Relaxed structures from a DFT study of interstitial H in amorphous Ga2O3

They can include metastable forms and reference structures, such as a clean host or a free molecule. Learned potentials proposed many of the starting structures, and made any amorphous part.

A periodic cell (Ga72HO108, charge +1), relaxed in r2SCAN:
181
Lattice="12.8758 0 0 0 12.8758 0 0 0 12.8758" pbc="T T T"
O 0.044 3.028 0.038
O 1.723 0.737 0.131
Ga 1.097 7.613 0.101
Ga 10.954 9.547 0.099
O 2.966 3.428 0.161
O 2.519 8.882 0.263
O 7.834 6.248 0.359
O 1.154 11.017 0.351
Ga 11.303 2.213 0.705
O 12.46 8.604 0.704
Ga 1.53 2.401 0.873
Ga 4.742 3.123 0.947
O 2.578 6.461 0.87
Ga 3.836 7.807 0.855
O 12.006 0.457 1.027
O 8.331 12.077 0.965
O 4.672 1.227 1.12
O 10.77 4.348 1.222
Ga 6.98 10.792 1.172
O 6.33 4.103 1.317
Ga 6.658 7.445 1.263
O 9.508 2.077 1.441
O 7.588 9.049 1.417
Ga 12.232 5.423 1.525
O 10.399 9.463 1.882
Ga 1.314 10.613 2.128
Ga 8.847 0.511 2.169
Ga 2.639 5.164 2.183
O 4.85 8.601 2.184
O 5.592 11.433 2.177
O 3.844 3.745 2.529
O 0.813 4.811 2.506
Ga 5.49 0.37 2.571
O 11.724 2.341 2.64
O 11.414 6.733 2.552
Ga 11.919 8.506 2.559
O 1.56 2.289 2.735
O 2.864 11.224 2.73
O 7.167 1.141 2.786
O 6.31 6.473 2.834
Ga 8.864 9.257 2.847
Ga 11.97 0.271 2.889
Ga 6.992 4.743 2.882
O 0.943 8.868 2.914
Ga 9.992 3.224 3
O 8.816 4.748 3.075
Ga 4.328 10.308 3.149
O 12.838 11.439 3.171
O 10.167 12.777 3.326
O 3.354 6.313 3.477
Ga 0.115 3.338 3.551
O 8.885 7.556 3.642
O 8.024 10.668 3.6
Ga 10.104 6.01 3.682
Ga 3.172 2.446 3.777
Ga 4.905 7.381 3.807
O 4.427 1.001 3.942
O 11.192 4.394 4.056
O 6.415 3.647 4.279
O 11.377 9.122 4.333
O 9.222 2.159 4.414
Ga 1.935 8.445 4.432
O 3.725 8.855 4.434
Ga 7.378 2.005 4.503
O 12.236 0.9 4.672
O 6.2 8.404 4.755
Ga 12.543 10.49 4.775
O 4.729 11.203 4.858
Ga 10.346 0.697 5.104
O 2.275 1.369 5.146
Ga 7.697 7.413 5.085
O 3.104 3.812 5.217
Ga 7.791 11.45 5.206
O 6.925 0.3 5.261
O 0.407 3.799 5.326
Ga 3.137 5.644 5.256
Ga 3.625 12.758 5.326
O 10.736 6.458 5.415
O 1.709 6.895 5.394
O 4.977 6.097 5.567
O 1.076 9.568 5.635
Ga 10.553 8.251 5.758
Ga 5.234 9.68 5.793
Ga 0.576 0.182 5.948
Ga 11.828 4.912 5.856
O 7.725 5.684 5.869
Ga 6.199 4.509 5.977
O 9.338 12.093 5.986
O 12.057 11.656 6.09
O 2.11 11.933 6.051
Ga 1.718 2.811 6.199
O 8.753 8.486 6.176
O 6.858 10.462 6.53
O 6.836 2.693 6.596
Ga 6.28 0.844 6.888
O 10.326 1.394 6.892
O 4.527 0.384 7.044
O 0.552 1.557 7.171
O 12.793 5.95 7.243
Ga 1.343 7.079 7.225
O 4.506 8.666 7.158
O 11.271 9.115 7.195
Ga 1.884 10.376 7.177
O 10.997 4.17 7.417
O 2.97 6.108 7.453
Ga 5.014 6.879 7.497
Ga 7.611 9.107 7.639
Ga 9.33 0.02 7.672
Ga 8.261 6.039 7.686
O 5.239 4.89 7.75
O 6.896 7.355 7.759
Ga 11.695 10.862 7.817
O 2.382 3.156 7.891
O 7.654 0.645 8.101
Ga 11.017 2.49 8.176
O 1.465 8.636 8.198
O 3.442 10.757 8.241
O 0.589 11.298 8.158
Ga 7.794 2.65 8.341
Ga 3.384 4.568 8.336
O 9.877 6.624 8.266
O 7.722 4.537 8.566
Ga 11.499 5.624 8.568
O 10.607 12.107 8.715
Ga 3.887 12.53 8.657
Ga 10.579 8.422 8.811
Ga 1.259 1.966 8.906
O 8.929 9.22 8.928
H 6.358 10.88 8.882
Ga 4.417 9.283 9.001
O 6.358 9.93 9.099
O 2.273 0.372 9.254
O 9.402 2.368 9.252
O 12.307 2.206 9.421
O 6.205 2.602 9.389
O 4.705 7.426 9.414
Ga 5.971 4.448 9.49
O 11.899 7.324 9.5
O 11.697 9.887 9.604
Ga 0.458 8.931 9.806
Ga 1.041 11.97 9.78
O 5.295 12.453 9.86
O 4.022 4.376 10.018
O 12.204 4.872 10.187
O 1.563 2.941 10.518
O 1.526 10.372 10.542
Ga 8.294 9.628 10.642
Ga 10.78 11.924 10.643
O 8.904 11.302 10.666
O 4.228 9.648 10.847
O 12.641 12.718 10.83
Ga 5.796 1.653 10.923
O 6.413 5.545 10.894
Ga 5.726 7.268 10.928
Ga 12.613 3.214 11.005
O 7.403 8.065 11.034
Ga 9.156 2.102 11.106
O 0.805 7.7 11.146
O 3.969 1.432 11.204
Ga 3.251 3.192 11.21
Ga 12.181 6.452 11.172
Ga 5.219 11.164 11.189
O 7.439 1.106 11.473
O 9.925 0.491 11.615
O 10.275 6.155 11.7
O 10.799 2.947 11.767
O 8.421 3.74 11.88
O 9.662 8.836 11.865
O 5.503 3.246 12.04
Ga 8.797 7.221 12.004
Ga 2.574 10.322 12.034
Ga 8.281 12.418 11.989
O 6.758 10.97 12.16
O 11.344 11.136 12.279
Ga 6.865 4.542 12.443
O 3.863 11.625 12.407
Ga 9.979 4.507 12.45
Ga 3.479 0.478 12.744
Ga 12.869 12.312 12.654
O 0.035 6.02 12.843
O 5.322 7.345 12.768

A periodic cell (Ga72HO108, charge +1), relaxed in HSE06:
181
Lattice="12.8758 0 0 0 12.8758 0 0 0 12.8758" pbc="T T T"
O 0.048 3.021 0.032
O 1.731 0.741 0.133
O 2.97 3.417 0.148
Ga 1.094 7.615 0.091
Ga 10.963 9.543 0.107
O 2.518 8.875 0.235
O 7.827 6.259 0.361
O 1.143 11.02 0.36
Ga 11.313 2.224 0.724
O 12.465 8.605 0.713
Ga 3.835 7.815 0.84
Ga 1.535 2.401 0.869
Ga 4.74 3.131 0.947
O 2.578 6.472 0.882
O 12.009 0.462 1.035
O 8.323 12.091 0.97
O 4.676 1.235 1.118
O 10.788 4.341 1.214
Ga 6.971 10.81 1.183
O 6.324 4.116 1.321
Ga 6.652 7.458 1.258
O 7.574 9.064 1.422
O 9.52 2.087 1.458
Ga 12.234 5.429 1.523
O 10.397 9.45 1.882
Ga 1.302 10.617 2.136
Ga 8.842 0.523 2.165
Ga 2.639 5.179 2.194
O 4.84 8.604 2.175
O 5.592 11.443 2.201
O 3.832 3.749 2.517
O 0.813 4.821 2.503
O 11.413 6.732 2.549
Ga 5.486 0.381 2.573
Ga 11.921 8.502 2.563
O 1.563 2.308 2.729
O 11.731 2.341 2.655
O 2.858 11.213 2.717
O 7.165 1.146 2.79
O 6.312 6.481 2.825
Ga 8.86 9.257 2.842
Ga 11.956 0.264 2.895
Ga 6.998 4.752 2.881
O 0.939 8.875 2.925
Ga 9.998 3.225 3.013
O 8.822 4.751 3.067
Ga 4.321 10.316 3.158
O 12.829 11.436 3.178
O 10.154 12.794 3.326
Ga 0.123 3.349 3.543
O 3.37 6.309 3.486
O 8.886 7.561 3.648
O 8.035 10.663 3.609
Ga 10.105 6.011 3.678
Ga 3.169 2.453 3.776
Ga 4.905 7.393 3.789
O 4.418 1.004 3.936
O 11.192 4.399 4.052
O 6.434 3.657 4.284
O 11.382 9.118 4.332
O 9.221 2.166 4.426
Ga 1.938 8.453 4.436
O 3.725 8.856 4.421
Ga 7.378 2.009 4.5
O 12.222 0.874 4.679
O 6.195 8.395 4.755
Ga 12.54 10.486 4.781
O 4.708 11.199 4.869
Ga 10.339 0.706 5.108
O 2.282 1.379 5.141
Ga 7.696 7.417 5.086
O 3.089 3.825 5.206
Ga 7.795 11.458 5.204
O 6.926 0.309 5.262
O 0.395 3.787 5.321
Ga 3.152 5.652 5.264
Ga 3.616 12.768 5.331
O 10.741 6.456 5.406
O 1.73 6.905 5.4
O 4.986 6.087 5.582
O 1.085 9.581 5.63
Ga 10.548 8.245 5.747
Ga 5.24 9.679 5.791
Ga 11.827 4.908 5.852
O 7.726 5.691 5.87
Ga 0.559 0.174 5.96
Ga 6.208 4.516 5.981
O 9.333 12.112 5.983
O 12.059 11.639 6.105
O 2.099 11.946 6.054
Ga 1.717 2.812 6.191
O 8.754 8.478 6.176
O 6.869 10.455 6.513
O 6.824 2.701 6.603
Ga 6.277 0.852 6.885
O 10.341 1.385 6.907
O 4.529 0.382 7.042
O 0.565 1.555 7.166
O 12.797 5.945 7.233
Ga 1.349 7.069 7.225
O 4.523 8.664 7.156
O 11.269 9.107 7.179
Ga 1.873 10.383 7.175
O 11.011 4.164 7.416
O 2.971 6.104 7.459
Ga 5.025 6.88 7.499
Ga 7.611 9.107 7.637
Ga 9.333 0.022 7.673
Ga 8.265 6.041 7.682
O 5.239 4.896 7.761
O 6.905 7.355 7.753
Ga 11.691 10.846 7.828
O 2.378 3.164 7.883
O 7.659 0.66 8.087
Ga 11.009 2.494 8.186
O 1.451 8.629 8.189
O 3.433 10.745 8.225
O 0.581 11.293 8.166
Ga 7.787 2.657 8.344
Ga 3.389 4.566 8.335
O 9.885 6.608 8.252
O 7.718 4.543 8.559
Ga 11.511 5.613 8.563
Ga 3.879 12.515 8.644
O 10.58 12.074 8.725
Ga 10.596 8.396 8.785
Ga 1.264 1.963 8.894
O 8.946 9.197 8.915
H 6.351 10.875 8.902
Ga 4.433 9.288 8.996
O 6.362 9.919 9.073
O 2.269 0.363 9.252
O 9.394 2.379 9.256
O 12.311 2.199 9.413
O 6.212 2.617 9.401
O 4.726 7.433 9.414
Ga 5.972 4.458 9.492
O 11.896 7.296 9.496
O 11.704 9.853 9.587
Ga 0.467 8.926 9.799
Ga 1.033 11.968 9.783
O 5.282 12.418 9.833
O 4.019 4.365 10.017
O 12.201 4.856 10.189
O 1.56 2.928 10.51
O 1.52 10.373 10.544
Ga 8.36 9.587 10.63
O 8.895 11.275 10.698
Ga 10.761 11.935 10.656
O 4.23 9.656 10.835
O 12.631 12.703 10.836
Ga 5.806 1.698 10.946
O 6.411 5.545 10.901
Ga 5.743 7.273 10.926
Ga 12.612 3.197 11
O 7.425 8.062 11.042
Ga 9.151 2.097 11.108
O 0.79 7.695 11.141
O 3.989 1.437 11.206
Ga 3.24 3.184 11.202
Ga 12.183 6.437 11.166
Ga 5.203 11.172 11.19
O 7.436 1.11 11.467
O 9.895 0.479 11.606
O 10.276 6.133 11.701
O 10.8 2.925 11.772
O 8.426 3.737 11.895
O 9.688 8.807 11.872
Ga 8.809 7.203 12.011
Ga 2.56 10.331 12.037
Ga 8.247 12.41 11.99
O 5.513 3.26 12.054
O 6.719 11.032 12.193
O 11.338 11.129 12.278
Ga 9.993 4.487 12.447
O 3.84 11.635 12.391
Ga 6.875 4.549 12.452
Ga 3.483 0.488 12.743
Ga 12.855 12.307 12.659
O 0.03 6.03 12.843
O 5.325 7.364 12.76

A periodic cell (Ga72HO108, charge +1), relaxed in r2SCAN:
181
Lattice="12.8758 0 0 0 12.8758 0 0 0 12.8758" pbc="T T T"
O 0.047 3.038 0.031
Ga 1.112 7.605 0.122
O 1.731 0.82 0.155
O 2.975 3.492 0.16
Ga 10.979 9.361 0.178
H 10.72 11.724 0.198
O 7.899 6.224 0.309
O 2.527 8.903 0.267
O 1.15 11.04 0.311
Ga 11.307 2.228 0.712
Ga 3.86 7.832 0.84
O 12.563 8.653 0.827
Ga 1.548 2.514 0.899
Ga 4.755 3.143 0.936
O 2.587 6.484 0.873
O 8.359 12.06 0.945
O 11.95 0.42 0.991
O 4.646 1.253 1.145
O 10.766 4.322 1.206
Ga 6.726 7.405 1.194
Ga 6.98 10.793 1.169
O 6.35 4.097 1.3
O 9.512 2.068 1.442
O 7.595 9.044 1.388
Ga 12.209 5.419 1.535
O 10.407 9.41 1.944
Ga 1.291 10.568 2.084
Ga 8.827 0.51 2.164
Ga 2.65 5.195 2.194
O 4.823 8.646 2.185
O 5.586 11.455 2.158
O 3.849 3.766 2.524
O 0.816 4.804 2.484
Ga 5.485 0.384 2.582
O 11.743 2.33 2.629
O 11.405 6.722 2.576
O 1.569 2.305 2.743
Ga 11.943 8.483 2.659
O 2.829 11.22 2.689
O 7.163 1.15 2.783
O 6.292 6.475 2.766
Ga 11.972 0.265 2.885
Ga 6.992 4.753 2.869
Ga 8.833 9.229 2.857
Ga 9.989 3.22 2.998
O 0.959 8.875 2.988
O 8.817 4.744 3.07
Ga 4.306 10.334 3.122
O 12.831 11.426 3.148
O 10.168 12.777 3.305
O 3.36 6.339 3.486
Ga 0.112 3.345 3.562
O 8.852 7.53 3.641
O 8.014 10.68 3.557
Ga 10.084 6.01 3.707
Ga 3.184 2.47 3.783
Ga 4.924 7.405 3.766
O 4.426 1.024 3.95
O 11.191 4.387 4.057
O 6.414 3.662 4.267
O 9.223 2.154 4.408
O 11.41 9.107 4.409
Ga 7.374 2.02 4.514
Ga 1.966 8.461 4.482
O 3.749 8.869 4.456
O 12.24 0.906 4.661
O 6.21 8.402 4.733
Ga 12.582 10.495 4.776
O 4.697 11.227 4.83
Ga 10.346 0.693 5.091
O 2.266 1.384 5.144
Ga 7.699 7.421 5.12
O 6.915 0.305 5.246
O 3.104 3.831 5.216
Ga 7.775 11.452 5.174
O 0.408 3.817 5.331
Ga 3.159 5.665 5.268
Ga 3.617 12.773 5.332
O 10.731 6.461 5.436
O 1.72 6.902 5.417
O 4.995 6.099 5.569
O 1.104 9.59 5.672
Ga 10.561 8.253 5.841
Ga 5.202 9.682 5.757
Ga 0.58 0.204 5.948
Ga 11.827 4.918 5.871
O 7.753 5.675 5.865
Ga 6.21 4.522 5.973
O 9.325 12.1 5.954
O 12.055 11.671 6.071
O 2.109 11.958 6.09
Ga 1.723 2.829 6.202
O 8.755 8.527 6.163
O 6.818 10.476 6.468
O 6.844 2.694 6.572
Ga 6.277 0.836 6.881
O 10.348 1.382 6.884
O 4.517 0.411 7.039
O 0.545 1.582 7.171
Ga 1.345 7.09 7.248
O 4.53 8.683 7.168
Ga 1.897 10.385 7.221
O 12.788 5.97 7.252
O 11.273 9.118 7.288
O 11.004 4.176 7.433
O 2.978 6.124 7.466
Ga 5.021 6.89 7.51
Ga 9.311 0.025 7.641
Ga 7.534 9.159 7.618
O 5.242 4.889 7.749
Ga 8.271 6.045 7.69
O 6.903 7.354 7.708
Ga 11.668 10.883 7.779
O 2.393 3.163 7.895
O 7.652 0.66 8.088
Ga 11.027 2.484 8.174
O 1.428 8.648 8.22
O 0.554 11.289 8.166
Ga 7.798 2.651 8.331
Ga 3.394 4.58 8.336
O 9.872 6.647 8.3
O 3.464 10.77 8.264
O 7.728 4.533 8.553
Ga 11.493 5.655 8.577
Ga 3.886 12.547 8.645
O 10.542 12.066 8.694
Ga 1.264 1.977 8.908
Ga 10.524 8.476 8.928
O 8.893 9.261 8.865
Ga 4.555 9.32 9.009
O 6.394 9.88 9.146
O 9.41 2.352 9.239
O 2.25 0.368 9.258
O 12.31 2.184 9.434
O 6.197 2.598 9.365
O 4.736 7.423 9.43
Ga 5.977 4.439 9.481
O 11.896 7.385 9.513
O 11.652 9.98 9.731
Ga 0.426 8.935 9.829
Ga 1.028 11.956 9.779
O 5.259 12.599 9.9
O 4.029 4.402 10.021
O 12.251 4.901 10.169
Ga 7.848 9.72 10.348
O 1.562 2.954 10.522
O 1.526 10.36 10.525
Ga 10.767 11.722 10.597
O 4.221 9.695 10.846
O 8.942 11.065 10.828
Ga 5.767 1.584 10.854
O 6.454 5.522 10.884
Ga 5.779 7.245 10.922
O 12.606 12.596 10.886
Ga 12.609 3.237 10.99
Ga 9.169 2.009 11.08
O 7.444 8.08 11.095
Ga 5.191 11.23 11.14
O 3.924 1.472 11.223
Ga 3.253 3.228 11.209
Ga 12.126 6.473 11.185
O 0.763 7.723 11.188
O 7.433 1.051 11.417
O 9.915 0.362 11.539
O 10.246 6.004 11.577
O 10.805 2.871 11.761
O 10.014 8.595 11.779
O 8.415 3.636 11.877
Ga 8.876 7.212 11.943
Ga 8.243 12.35 11.941
O 5.509 3.215 12.025
Ga 2.6 10.308 11.994
O 6.697 11.018 12.154
Ga 9.952 4.434 12.432
Ga 6.885 4.489 12.414
O 3.832 11.664 12.38
O 11.207 11.114 12.498
Ga 0.23 12.52 12.676
Ga 3.494 0.509 12.752
O 5.34 7.339 12.76
O 12.859 6.057 12.863

A periodic cell (Ga72HO108, charge +1), relaxed in HSE06:
181
Lattice="12.8758 0 0 0 12.8758 0 0 0 12.8758" pbc="T T T"
O 0.049 3.034 0.024
O 2.977 3.48 0.148
Ga 1.107 7.611 0.115
O 1.731 0.822 0.156
O 2.53 8.894 0.234
Ga 10.989 9.366 0.2
H 10.719 11.73 0.193
O 7.9 6.231 0.304
O 1.148 11.044 0.32
Ga 11.316 2.236 0.724
Ga 3.858 7.838 0.828
O 12.573 8.661 0.846
Ga 1.549 2.516 0.894
Ga 4.753 3.143 0.93
O 2.586 6.494 0.885
O 8.348 12.073 0.943
O 11.954 0.425 0.997
O 4.642 1.255 1.148
O 10.779 4.32 1.195
Ga 6.731 7.407 1.184
Ga 6.975 10.803 1.17
O 6.339 4.112 1.298
O 7.582 9.053 1.399
O 9.523 2.075 1.453
Ga 12.209 5.426 1.532
O 10.407 9.399 1.957
Ga 1.282 10.57 2.093
Ga 8.822 0.521 2.156
Ga 2.651 5.206 2.203
O 4.805 8.653 2.18
O 5.59 11.461 2.172
O 3.836 3.766 2.51
O 0.816 4.814 2.479
Ga 5.481 0.389 2.584
O 11.746 2.332 2.639
O 11.408 6.721 2.578
O 1.569 2.323 2.736
Ga 11.947 8.479 2.67
O 2.825 11.21 2.681
O 7.159 1.153 2.783
O 6.295 6.481 2.754
Ga 11.958 0.256 2.888
Ga 6.996 4.759 2.864
Ga 8.828 9.226 2.857
Ga 9.994 3.223 3.005
O 0.959 8.882 3.006
O 8.821 4.747 3.062
Ga 4.301 10.341 3.127
O 12.825 11.424 3.156
O 10.155 12.792 3.3
O 3.381 6.334 3.493
Ga 0.116 3.358 3.553
O 8.853 7.531 3.647
O 8.022 10.673 3.57
Ga 10.086 6.011 3.703
Ga 4.926 7.421 3.742
Ga 3.179 2.474 3.779
O 4.416 1.023 3.945
O 11.189 4.391 4.053
O 6.432 3.671 4.27
O 9.22 2.16 4.412
O 11.421 9.1 4.417
Ga 7.374 2.024 4.506
Ga 1.973 8.47 4.492
O 3.754 8.872 4.452
O 12.226 0.881 4.663
O 6.205 8.385 4.737
Ga 12.586 10.49 4.782
O 4.684 11.222 4.838
Ga 10.339 0.703 5.09
O 2.271 1.393 5.139
Ga 7.699 7.416 5.123
O 6.914 0.315 5.246
O 3.087 3.841 5.204
Ga 7.777 11.459 5.174
O 0.396 3.808 5.325
Ga 3.177 5.67 5.27
Ga 3.612 12.78 5.336
O 10.736 6.459 5.429
O 1.75 6.912 5.429
O 5.002 6.083 5.592
O 1.117 9.603 5.673
Ga 10.56 8.246 5.836
Ga 5.206 9.676 5.754
Ga 11.827 4.917 5.869
O 7.754 5.677 5.872
O 9.319 12.121 5.949
Ga 0.568 0.2 5.953
Ga 6.218 4.526 5.979
O 12.062 11.656 6.081
O 2.102 11.971 6.092
Ga 1.72 2.832 6.193
O 8.758 8.514 6.163
O 6.828 10.463 6.454
O 6.833 2.703 6.577
Ga 6.274 0.85 6.875
O 10.358 1.38 6.891
O 4.521 0.409 7.04
O 0.556 1.58 7.163
O 12.792 5.972 7.245
O 4.549 8.683 7.172
Ga 1.892 10.396 7.224
Ga 1.354 7.085 7.255
O 11.267 9.116 7.28
O 11.017 4.177 7.433
O 2.982 6.128 7.488
Ga 5.027 6.888 7.518
Ga 9.315 0.031 7.638
Ga 7.537 9.152 7.61
Ga 8.273 6.043 7.693
O 6.909 7.35 7.705
O 5.239 4.891 7.766
Ga 11.666 10.875 7.786
O 2.383 3.175 7.886
O 7.656 0.673 8.071
Ga 11.017 2.493 8.178
O 1.414 8.647 8.216
O 0.549 11.287 8.173
Ga 7.79 2.655 8.335
Ga 3.394 4.579 8.341
O 9.877 6.636 8.291
O 3.464 10.769 8.254
O 7.721 4.534 8.554
Ga 11.504 5.655 8.572
Ga 3.882 12.543 8.64
O 10.521 12.043 8.693
Ga 1.264 1.977 8.894
Ga 10.529 8.463 8.908
O 8.898 9.244 8.858
Ga 4.569 9.325 9.007
O 6.408 9.877 9.137
O 9.402 2.359 9.24
O 2.244 0.365 9.253
O 12.311 2.188 9.421
O 6.199 2.6 9.372
O 4.759 7.433 9.438
Ga 5.971 4.436 9.487
O 11.889 7.377 9.51
O 11.651 9.972 9.72
Ga 0.425 8.937 9.826
Ga 1.023 11.957 9.781
O 5.244 12.599 9.9
O 4.022 4.385 10.023
O 12.248 4.899 10.171
Ga 7.855 9.704 10.33
O 1.555 2.944 10.513
O 1.52 10.364 10.527
Ga 10.758 11.708 10.597
O 4.221 9.717 10.831
O 8.939 11.037 10.85
Ga 5.771 1.59 10.858
O 6.442 5.508 10.896
Ga 5.796 7.237 10.926
O 12.603 12.581 10.894
Ga 12.607 3.232 10.981
Ga 9.169 1.999 11.077
O 7.462 8.072 11.091
Ga 5.183 11.242 11.146
O 3.931 1.472 11.231
Ga 3.239 3.215 11.202
Ga 12.116 6.473 11.183
O 0.74 7.729 11.187
O 7.434 1.041 11.405
O 9.901 0.345 11.52
O 10.242 5.986 11.569
O 10.808 2.853 11.763
O 10.047 8.565 11.813
O 8.423 3.624 11.889
Ga 8.89 7.204 11.947
Ga 8.235 12.34 11.937
O 5.526 3.198 12.034
Ga 2.596 10.315 11.991
O 6.682 11.038 12.166
Ga 9.963 4.419 12.425
Ga 6.893 4.474 12.417
O 3.82 11.671 12.376
O 11.201 11.111 12.504
Ga 0.23 12.522 12.681
Ga 3.492 0.513 12.756
O 5.346 7.358 12.756
O 12.848 6.074 12.863

A periodic cell (Ga72HO108, charge +1), relaxed in r2SCAN:
181
Lattice="12.8758 0 0 0 12.8758 0 0 0 12.8758" pbc="T T T"
O 0.058 2.982 0.032
O 1.765 0.687 0.114
O 2.971 3.394 0.146
Ga 1.109 7.568 0.098
Ga 10.973 9.522 0.077
O 2.509 8.87 0.258
O 7.853 6.271 0.362
O 1.004 11.017 0.458
Ga 11.299 2.246 0.728
O 12.462 8.559 0.685
Ga 1.552 2.352 0.858
Ga 4.747 3.134 0.945
O 2.586 6.464 0.881
Ga 3.847 7.818 0.851
O 8.381 12.085 0.981
O 11.992 0.476 1.055
O 4.702 1.218 1.082
O 10.787 4.337 1.222
Ga 7.02 10.819 1.234
O 6.332 4.125 1.305
Ga 6.664 7.462 1.267
O 7.609 9.057 1.409
O 9.51 2.096 1.464
Ga 12.241 5.418 1.531
O 10.422 9.462 1.864
Ga 8.859 0.522 2.178
Ga 2.646 5.164 2.193
O 4.86 8.616 2.177
Ga 1.282 10.647 2.233
O 5.599 11.447 2.197
O 3.844 3.737 2.522
O 0.822 4.805 2.512
Ga 11.926 8.5 2.548
Ga 5.493 0.383 2.568
O 11.426 6.727 2.556
O 2.894 11.243 2.628
O 1.564 2.268 2.726
O 11.73 2.343 2.664
O 7.173 1.148 2.79
O 6.319 6.479 2.834
Ga 8.887 9.251 2.833
Ga 11.966 0.302 2.924
Ga 6.996 4.746 2.876
O 0.932 8.885 2.925
Ga 9.992 3.226 3.027
O 8.821 4.75 3.07
Ga 4.325 10.311 3.135
O 12.837 11.477 3.253
O 10.168 12.797 3.352
O 3.359 6.304 3.487
O 8.044 10.688 3.547
Ga 0.135 3.334 3.555
O 8.894 7.552 3.622
Ga 10.107 6.009 3.682
Ga 3.171 2.44 3.776
Ga 4.905 7.381 3.799
O 4.429 1.008 3.939
O 11.197 4.395 4.06
O 6.42 3.646 4.275
O 11.373 9.126 4.324
O 9.225 2.173 4.444
Ga 1.931 8.437 4.435
O 3.713 8.86 4.401
Ga 7.38 2.008 4.51
O 12.236 0.91 4.71
O 6.212 8.414 4.718
Ga 12.521 10.482 4.824
O 4.707 11.209 4.842
Ga 10.349 0.714 5.133
O 2.275 1.351 5.149
Ga 7.703 7.416 5.067
O 3.101 3.8 5.204
Ga 7.816 11.47 5.161
O 6.931 0.305 5.26
O 0.41 3.78 5.332
Ga 3.135 5.638 5.275
Ga 3.634 12.763 5.345
O 10.741 6.45 5.415
O 1.678 6.884 5.369
O 4.995 6.098 5.546
O 1.082 9.567 5.64
O 7.748 5.679 5.841
Ga 10.573 8.241 5.754
Ga 5.267 9.697 5.758
Ga 11.828 4.895 5.856
Ga 0.588 0.171 5.965
Ga 6.221 4.503 5.972
O 9.346 12.097 5.985
O 8.778 8.511 6.126
O 12.067 11.657 6.137
O 2.128 11.922 6.084
Ga 1.727 2.799 6.207
O 6.888 10.479 6.461
O 6.848 2.689 6.604
Ga 6.296 0.831 6.899
O 10.329 1.381 6.925
O 4.546 0.352 7.063
O 4.528 8.66 7.087
O 0.566 1.544 7.188
O 12.793 5.921 7.236
Ga 1.339 7.049 7.207
O 11.32 9.098 7.181
Ga 1.905 10.344 7.187
O 10.998 4.149 7.419
O 2.95 6.044 7.367
Ga 5.068 6.874 7.435
Ga 7.656 9.136 7.588
Ga 9.327 0.003 7.683
O 5.262 4.881 7.724
Ga 8.286 6.049 7.657
O 6.94 7.378 7.685
O 2.413 3.124 7.892
Ga 11.72 10.84 7.851
O 7.661 0.651 8.121
Ga 11.017 2.48 8.203
O 9.904 6.618 8.243
O 1.481 8.595 8.193
O 0.619 11.253 8.194
Ga 3.414 4.551 8.307
O 3.445 10.69 8.281
Ga 7.797 2.677 8.353
O 7.737 4.571 8.564
Ga 11.51 5.595 8.569
O 10.603 12.077 8.729
Ga 3.906 12.472 8.674
Ga 10.629 8.391 8.792
Ga 1.28 1.939 8.914
Ga 4.502 9.232 8.936
O 8.995 9.225 8.874
H 6.382 10.876 8.869
O 6.434 9.907 8.98
O 2.296 0.339 9.269
O 9.401 2.389 9.27
O 4.717 7.349 9.293
O 12.315 2.175 9.437
O 6.234 2.667 9.423
Ga 5.987 4.531 9.501
O 11.927 7.283 9.494
O 11.739 9.843 9.607
Ga 0.502 8.895 9.806
Ga 1.073 11.937 9.808
O 5.3 12.279 9.844
O 4.022 4.383 9.999
O 12.207 4.841 10.19
O 1.577 2.907 10.524
Ga 8.37 9.605 10.58
O 1.595 10.339 10.579
Ga 10.746 11.944 10.647
O 8.868 11.308 10.664
O 4.599 9.348 10.841
O 12.649 12.687 10.833
O 6.371 5.66 10.895
Ga 5.65 7.463 10.914
Ga 5.844 1.769 10.983
Ga 12.619 3.189 11.011
O 7.416 8.106 11.02
Ga 9.149 2.119 11.123
O 0.819 7.663 11.147
O 4.033 1.424 11.17
Ga 3.269 3.191 11.193
Ga 12.183 6.424 11.173
Ga 5.229 11.038 11.206
O 7.451 1.14 11.504
O 9.907 0.491 11.612
O 10.277 6.151 11.7
O 10.786 2.952 11.786
O 9.709 8.813 11.814
O 8.393 3.777 11.881
O 5.479 3.325 12.039
Ga 8.79 7.224 11.974
Ga 8.241 12.414 12.002
Ga 2.366 10.405 12.221
O 6.724 11.077 12.248
O 11.304 11.135 12.272
O 3.793 11.56 12.305
Ga 6.846 4.646 12.429
Ga 9.96 4.515 12.463
Ga 3.526 0.453 12.691
Ga 12.788 12.331 12.664
O 0.049 5.977 12.837
O 5.33 7.318 12.793
